Relaxed structures from a DFT study of interstitial C near the interface of SiO2 on the polar faces of 4H-SiC

They can include metastable forms and reference structures, such as a clean host or a free molecule. Learned potentials proposed many of the starting structures, and made any amorphous part.

A periodic cell (C183H16O126Si240), relaxed in HSE06:
565
Lattice="10.6704 11.089 0 -11.524 11.089 0 -0.8096 0.6209 25.9901" pbc="T T T"
C 4.067 4.643 0.509
C 3.626 15.721 0.515
C 2.734 18.71 0.642
C -4.948 6.861 0.713
C 6.154 6.865 0.721
C 3.154 7.611 0.653
C -2.833 9.03 0.712
C 8.268 9.033 0.716
C -3.565 12.134 0.747
C -6.592 12.722 0.661
C 4.504 12.718 0.656
C 0.537 16.387 0.735
C 1.885 2.369 0.807
C -1.088 3.057 0.787
C 1.001 5.331 0.788
C -1.928 6.066 0.812
C 0.175 8.286 0.822
C -5.798 9.816 0.794
C 5.298 9.812 0.792
C -8.786 10.558 0.777
C 2.314 10.551 0.77
C -0.678 11.2 0.78
C 10.421 11.205 0.781
C 7.528 12.131 0.755
C 1.458 13.466 0.771
C -1.512 14.139 0.805
C -4.49 14.976 0.795
C 6.597 14.975 0.792
C -2.344 17.157 0.818
C -0.249 19.379 0.819
Si 2.776 5.842 1.226
Si -7.895 13.993 1.241
Si 3.197 13.984 1.242
Si 2.319 16.938 1.184
Si -6.229 8.085 1.343
Si 4.87 8.082 1.345
Si -4.07 10.327 1.284
Si 7.027 10.323 1.288
Si -5.786 16.217 1.302
Si 5.302 16.217 1.304
Si 0.604 3.569 1.415
Si -2.37 4.319 1.402
Si -0.237 6.581 1.448
Si -3.254 7.324 1.363
Si 1.888 8.813 1.362
Si -1.124 9.499 1.389
Si -7.068 11.044 1.374
Si 4.029 11.039 1.371
Si -10.068 11.743 1.41
Si 1.029 11.746 1.39
Si -4.931 13.265 1.365
Si 6.162 13.262 1.368
Si 0.178 14.666 1.397
Si -2.788 15.408 1.403
Si -0.657 17.673 1.448
Si -3.674 18.412 1.362
Si 1.463 19.906 1.359
Si -1.547 20.59 1.388
Si -1.895 12.453 1.512
Si 9.202 12.454 1.507
C 2.32 16.93 3.133
C 2.765 5.846 3.16
C -3.228 7.321 3.243
C -6.225 8.072 3.225
C 4.876 8.073 3.228
C 1.901 8.804 3.245
C -4.068 10.313 3.201
C 7.03 10.313 3.202
C 4.031 11.035 3.249
C -4.932 13.24 3.249
C 6.162 13.24 3.249
C -7.903 13.99 3.173
C 3.191 13.985 3.169
C -5.795 16.201 3.206
C 5.296 16.2 3.203
C -3.65 18.409 3.243
C 1.474 19.893 3.244
C 0.615 3.615 3.279
C -2.366 4.357 3.271
C -0.231 6.575 3.299
C -1.103 9.522 3.269
C -7.066 11.036 3.251
C -10.059 11.753 3.282
C 1.039 11.755 3.268
C -1.925 12.476 3.344
C 9.173 12.48 3.34
C 0.191 14.696 3.273
C -2.789 15.446 3.274
C -0.651 17.66 3.3
C -1.528 20.611 3.269
Si 2.346 4.128 3.836
Si 4.455 6.343 3.843
Si -4.512 8.573 3.842
Si 6.589 8.572 3.843
Si 1.912 15.213 3.828
Si 4.016 17.43 3.83
Si 0.207 1.894 3.932
Si -0.66 4.849 3.903
Si -3.666 5.596 3.86
Si 1.495 7.071 3.862
Si -1.522 7.806 3.897
Si -7.495 9.308 3.873
Si 3.604 9.306 3.874
Si 0.614 10.026 3.888
Si -2.376 10.751 3.907
Si 8.723 10.751 3.905
Si -5.357 11.519 3.869
Si 5.739 11.517 3.869
Si -8.34 12.27 3.865
Si 2.755 12.267 3.862
Si -0.219 12.983 3.928
Si -3.228 13.722 3.898
Si 7.867 13.723 3.897
Si -6.215 14.478 3.852
Si 4.878 14.476 3.85
Si -1.081 15.932 3.9
Si -4.087 16.684 3.861
Si 1.067 18.16 3.859
Si -1.945 18.893 3.896
Si 0.188 21.112 3.893
C 2.342 4.125 5.742
C -3.659 5.596 5.749
C 4.456 6.345 5.74
C -4.511 8.566 5.739
C 6.588 8.567 5.74
C 4.883 14.47 5.748
C 1.915 15.214 5.737
C 4.024 17.433 5.731
C 0.199 1.899 5.802
C -0.658 4.85 5.777
C 1.49 7.073 5.753
C -1.517 7.808 5.776
C -7.493 9.304 5.765
C 3.605 9.304 5.765
C 0.618 10.03 5.779
C -2.377 10.755 5.785
C 8.722 10.756 5.783
C -5.357 11.506 5.759
C 5.74 11.506 5.759
C -8.341 12.263 5.765
C 2.755 12.262 5.763
C -0.228 12.986 5.8
C -3.229 13.721 5.776
C 7.867 13.721 5.775
C -6.212 14.471 5.75
C -1.082 15.938 5.775
C -4.082 16.685 5.751
C 1.065 18.162 5.752
C -1.941 18.897 5.775
C 0.192 21.117 5.783
Si 0.639 3.63 6.385
Si -2.373 4.362 6.376
Si 2.763 5.845 6.386
Si -0.219 6.58 6.375
Si -3.237 7.328 6.365
Si -6.216 8.067 6.373
Si 4.885 8.069 6.376
Si 1.905 8.799 6.392
Si -1.09 9.532 6.403
Si -4.085 10.278 6.399
Si 7.013 10.278 6.399
Si -7.062 11.026 6.394
Si 4.035 11.026 6.394
Si -10.043 11.757 6.407
Si 1.053 11.757 6.406
Si -1.947 12.484 6.389
Si 9.149 12.485 6.389
Si -4.94 13.227 6.381
Si 6.156 13.226 6.38
Si -7.911 13.981 6.391
Si 3.184 13.981 6.39
Si 0.213 14.717 6.384
Si -2.797 15.45 6.376
Si -5.794 16.2 6.366
Si 5.299 16.2 6.363
Si 2.334 16.932 6.386
Si -0.644 17.667 6.374
Si -3.661 18.417 6.365
Si 1.479 19.886 6.394
Si -1.516 20.62 6.404
C -0.213 6.583 8.247
C -3.237 7.334 8.238
C -5.797 16.202 8.246
C 5.298 16.202 8.244
C -0.639 17.672 8.248
C -3.663 18.423 8.239
C 0.644 3.629 8.259
C -2.368 4.358 8.251
C 2.759 5.843 8.281
C -6.212 8.065 8.266
C 4.887 8.067 8.268
C -9.19 8.797 8.282
C 1.906 8.799 8.28
C -1.087 9.536 8.284
C -4.084 10.281 8.289
C 7.014 10.282 8.288
C -7.063 11.022 8.288
C 4.034 11.023 8.288
C -10.045 11.76 8.294
C 1.052 11.76 8.294
C -1.948 12.481 8.259
C 9.149 12.481 8.258
C -4.943 13.216 8.261
C 6.153 13.216 8.26
C -7.91 13.975 8.287
C 3.186 13.975 8.286
C 0.218 14.718 8.259
C -2.793 15.447 8.252
C 2.332 16.931 8.281
C -1.514 20.625 8.285
Si -1.058 3.106 8.848
Si -1.936 6.116 8.824
Si -1.483 14.195 8.85
Si -4.532 14.947 8.836
Si 6.563 14.947 8.835
Si -2.361 17.205 8.825
Si 1.053 5.348 8.91
Si -4.934 6.832 8.889
Si -7.909 7.566 8.917
Si 3.189 7.568 8.915
Si 0.198 8.302 8.901
Si -2.801 9.047 8.903
Si -5.789 9.784 8.922
Si 5.308 9.786 8.923
Si -8.765 10.523 8.916
Si 2.331 10.524 8.916
Si -11.762 11.267 8.909
Si -0.664 11.267 8.909
Si -3.65 12.008 8.917
Si 7.447 12.008 8.916
Si -6.641 12.741 8.94
Si 4.455 12.742 8.941
Si -9.614 13.491 8.924
Si 1.483 13.491 8.926
Si -7.489 15.698 8.917
Si 3.606 15.698 8.918
Si 0.626 16.436 8.912
Si -5.36 17.922 8.889
Si -0.229 19.39 8.902
Si -3.228 20.136 8.904
C -1.045 3.093 10.705
C -1.935 6.121 10.669
C -1.47 14.182 10.708
C -4.54 14.936 10.684
C 6.556 14.937 10.683
C -2.361 17.21 10.671
C 1.052 5.343 10.815
C -4.931 6.83 10.783
C -7.904 7.567 10.82
C 3.194 7.57 10.816
C 0.195 8.295 10.789
C -2.801 9.045 10.795
C -5.788 9.784 10.824
C 5.309 9.786 10.824
C -8.769 10.524 10.802
C 2.328 10.525 10.802
C -11.765 11.275 10.797
C -0.668 11.275 10.798
C -3.645 12.012 10.824
C 7.452 12.013 10.824
C -9.615 13.499 10.826
C 1.482 13.499 10.829
C -7.484 15.698 10.819
C 3.611 15.698 10.822
C 0.625 16.431 10.819
C -5.358 17.92 10.783
C -0.232 19.384 10.79
C -3.229 20.135 10.796
C -6.643 12.738 10.866
C 4.453 12.74 10.867
Si -2.365 4.354 11.088
Si -2.791 15.443 11.089
Si -5.326 5.093 11.386
Si 2.766 5.846 11.444
Si -0.258 6.561 11.393
Si -3.215 7.299 11.385
Si -9.2 8.799 11.418
Si 1.897 8.8 11.415
Si -1.083 9.543 11.393
Si -4.076 10.28 11.437
Si 7.02 10.281 11.438
Si -10.052 11.765 11.405
Si 1.045 11.765 11.406
Si -4.918 13.254 11.449
Si 6.179 13.254 11.449
Si -5.752 16.182 11.384
Si -0.684 17.65 11.396
Si -3.642 18.388 11.385
Si -1.51 20.632 11.393
Si -1.51 1.426 11.452
Si 0.603 3.621 11.45
Si -6.196 8.06 11.463
Si 4.901 8.062 11.46
Si -7.075 10.998 11.479
Si 4.021 10.999 11.478
Si -1.937 12.515 11.453
Si -7.921 13.99 11.494
Si 3.174 13.991 11.5
Si 0.177 14.711 11.457
Si 2.338 16.932 11.453
C -2.358 4.337 12.81
C -2.784 15.426 12.812
C -5.279 5.081 13.264
C 2.787 5.861 13.342
C -0.285 6.53 13.29
C -3.195 7.267 13.278
C -9.218 8.795 13.291
C 1.879 8.796 13.288
C -1.08 9.557 13.26
C -4.076 10.278 13.323
C 7.02 10.28 13.325
C -10.047 11.766 13.26
C 1.049 11.766 13.262
C -5.705 16.17 13.261
C -0.712 17.62 13.294
C -3.623 18.357 13.278
C -1.507 20.646 13.26
C -1.514 1.452 13.426
C 0.564 3.625 13.398
C -6.177 8.054 13.402
C 4.92 8.057 13.399
C -7.077 10.98 13.401
C 4.019 10.981 13.398
C -1.941 12.541 13.427
C -4.903 13.267 13.379
C 6.194 13.267 13.38
C 0.137 14.714 13.408
C 2.358 16.947 13.355
C -7.94 14.009 13.451
C 3.155 14.011 13.46
Si -0.902 4.791 13.836
Si -3.458 5.435 13.786
Si -1.501 7.812 13.84
Si -1.331 15.881 13.841
Si -3.886 16.525 13.786
Si -1.928 18.902 13.841
Si -2.741 2.881 13.869
Si -6.542 6.297 13.917
Si 4.556 6.299 13.911
Si 1.422 7.07 13.884
Si -10.479 10.046 13.879
Si 0.618 10.045 13.88
Si -2.368 10.773 13.925
Si 8.729 10.775 13.925
Si -3.168 13.97 13.87
Si 0.994 18.16 13.892
Si 0.226 1.873 13.986
Si 2.25 4.196 14.015
Si -4.432 8.525 13.955
Si 6.664 8.526 13.955
Si -7.541 9.214 14.032
Si 3.556 9.217 14.029
Si -5.352 11.517 13.96
Si 5.741 11.518 13.962
Si -8.363 12.236 13.957
Si 2.733 12.236 13.959
Si -0.203 12.961 13.991
Si -6.176 14.505 13.954
Si 4.922 14.504 13.957
Si 1.819 15.286 14.04
C -2.375 4.406 15.125
C -2.805 15.496 15.128
H 1.262 7.14 15.331
H 0.835 18.23 15.339
O -6.304 6.161 15.545
O 4.795 6.168 15.538
O -1.557 7.941 15.47
O -10.428 10.215 15.522
O 0.67 10.212 15.524
O -1.985 19.032 15.47
O 0.428 1.658 15.646
O 2.002 4.492 15.623
O -4.103 8.559 15.584
O 6.992 8.561 15.584
O -7.768 8.937 15.649
O 3.327 8.948 15.647
O -2.361 10.509 15.554
O 8.735 10.511 15.554
O -5.45 11.524 15.575
O 5.626 11.528 15.577
O -8.573 12.118 15.586
O 2.523 12.115 15.588
O -6.017 14.722 15.584
O 5.085 14.719 15.586
O -0.001 12.743 15.65
O 1.563 15.576 15.655
Si -2.609 9 16.12
Si -3.037 20.09 16.119
H -2.391 4.446 16.21
Si -9.997 11.633 16.212
Si 1.101 11.63 16.215
H -2.824 15.536 16.212
Si -6.341 16.01 16.508
Si 4.756 16.003 16.513
H -0.71 1.759 17.073
Si 2.396 5.147 17.054
O 2.435 6.761 17.067
Si -8.02 8.247 17.11
Si 3.072 8.253 17.105
Si -5.292 11.831 17.137
Si 5.778 11.835 17.14
H -1.121 12.849 17.093
Si 1.972 16.226 17.09
O 2.018 17.84 17.085
O -4.061 12.856 17.317
O 7.005 12.863 17.317
O -7.652 15.678 17.389
O 3.45 15.659 17.398
O -4.831 5.28 17.647
O -5.257 16.371 17.642
O -2.347 8.944 17.687
O -6.625 12.544 17.729
O 4.445 12.546 17.739
O -2.775 20.031 17.686
O -6.567 8.193 17.8
O 4.524 8.19 17.796
O -9.881 11.488 17.812
O 1.22 11.491 17.816
O -1.101 1.529 17.925
O -5.021 10.402 17.859
O 6.056 10.405 17.86
O -1.499 12.634 17.954
O -9.02 9.096 18.058
O 2.075 9.098 18.06
O 1.47 4.574 18.242
O 1.081 15.682 18.325
Si -2.913 13.242 18.383
Si 8.169 13.241 18.369
O -2.392 3.775 18.48
O -2.81 14.863 18.504
Si -5.52 9.074 18.643
Si 5.571 9.069 18.639
O -2.156 6.478 18.694
O -2.583 17.562 18.698
Si -2.708 7.985 18.931
Si -9.623 10.318 18.931
Si 1.478 10.321 18.937
Si -3.139 19.069 18.927
O -4.318 8.076 19.049
O -4.749 19.16 19.037
Si -6.975 13.308 19.116
Si 4.12 13.306 19.136
Si -5.22 5.035 19.241
O -8.537 13.692 19.206
Si -5.654 16.13 19.236
O 2.561 13.699 19.278
O -6.05 14.577 19.392
O 5.052 14.573 19.402
Si -2.403 5.065 19.46
Si -2.835 16.157 19.478
Si 1.874 3.707 19.561
Si 1.457 14.806 19.649
H -6.266 5.934 19.721
O 0.075 10.023 19.669
H -6.698 17.03 19.711
O -0.359 21.102 19.654
O -3.35 12.548 19.779
O 7.743 12.555 19.771
O -6.231 9.572 19.991
O 4.866 9.557 19.993
O 0.529 2.979 20.084
O -3.873 5.22 20.12
O -4.31 16.313 20.122
O -8.59 10.659 20.152
O 2.517 10.662 20.154
O 0.103 14.101 20.185
O -2.037 8.584 20.257
O -6.581 12.266 20.275
O 4.535 12.255 20.28
O -2.473 19.667 20.255
O -1.303 4.831 20.608
O -1.746 15.937 20.643
O 2.433 4.7 20.736
Si -7.044 10.778 20.665
Si 4.063 10.77 20.668
Si -1.005 9.685 20.821
Si -1.436 20.768 20.809
O 2.006 15.752 20.874
Si -0.477 3.573 21.215
O -1.859 10.968 21.311
O 9.234 10.962 21.296
Si -2.851 12.251 21.279
Si 8.257 12.254 21.266
Si -0.942 14.687 21.288
O -1.513 2.444 21.703
O 1.014 6.691 21.738
O -1.976 13.543 21.732
O 0.621 17.787 21.764
Si 1.704 5.256 22.081
O -0.245 9.01 22.087
O -0.674 20.099 22.072
O -6.584 10.702 22.218
O 4.527 10.693 22.22
O -4.176 12.033 22.206
O 6.936 12.041 22.204
Si 1.225 16.337 22.174
O 0.498 4.179 22.36
O -0.014 15.306 22.484
Si 0.166 7.61 22.753
Si -0.24 18.721 22.766
Si -5.478 11.547 23.066
Si 5.635 11.544 23.06
O -1.189 6.796 23.191
O -1.558 17.875 23.223
O 2.743 5.574 23.281
O 2.103 16.593 23.51
O -6.3 12.684 23.839
O 4.81 12.681 23.829
O -2.396 4.439 24.092
O 1.105 7.84 24.072
O -2.7 15.552 24.133
O 0.706 19.003 24.055
O -7.458 14.789 24.246
O 3.657 14.783 24.242
O -1.37 2.034 24.332
O -6.028 5.99 24.33
O 3.907 8.14 24.305
O -7.18 8.175 24.288
O -4.45 8.267 24.291
O 2.326 10.059 24.34
O -4.941 10.673 24.302
O 6.167 10.669 24.298
O -1.774 13.124 24.34
O -4.865 19.35 24.307
Si -1.645 5.866 24.427
O -8.733 10.109 24.356
O -2.398 10.382 24.36
O -11.106 11.262 24.355
O -0.01 11.255 24.354
O 2.222 12.626 24.375
O -8.896 12.658 24.388
O -6.405 17.067 24.351
O -2.817 21.469 24.364
Si -1.94 16.967 24.495
Si -7.845 16.288 24.561
Si 3.242 16.263 24.618
O 0.844 4.94 24.775
Si -5.793 7.515 24.836
Si 5.315 7.507 24.846
Si 2.406 8.514 24.787
Si -8.673 8.557 24.783
Si -3.8 9.686 24.848
Si -7.453 13.296 24.766
Si 3.656 13.284 24.759
Si 7.305 9.683 24.852
Si -9.607 11.32 24.926
Si 1.492 11.296 24.917
Si -1.474 11.632 24.909
Si 9.624 11.636 24.908
Si -2.343 3.113 25.057
Si -2.732 14.213 25.074
O -0.533 16.755 25.315
C -0.018 5.568 25.365
O -2.623 6.764 25.362
O -4.08 13.232 25.364
O 6.994 13.224 25.369
O -2.974 17.857 25.376
H 0.995 2.978 25.705
H -0.653 8.863 25.717
H -6.638 10.449 25.692
H 4.461 10.441 25.689
H 0.565 14.095 25.667
H -5.274 15.588 25.691
H 5.816 15.583 25.689
H -1.077 19.955 25.715
